Relaxed structures from a DFT study of the gas-phase abstraction MoF6 + SiCl3 → MoF5 + SiCl3F

They can include metastable forms and fragments. Learned potentials proposed many of the starting structures.

The reactants' complex (3 Cl, 6 F, 1 Mo and 1 Si atoms, doublet), relaxed in ωB97X-D3(BJ):
11
pbc="F F F"
Mo 1.207 -0.414 0.889
F -0.428 -0.867 0.237
F 1.433 -2.12 1.476
F 1.96 -0.854 -0.704
F 1.008 1.296 0.314
F 0.435 0.036 2.471
F 2.844 0.005 1.559
Cl -2.266 1.916 -0.047
Si -2.395 1.02 -1.874
Cl -0.522 0.785 -2.65
Cl -3.277 -0.804 -1.671
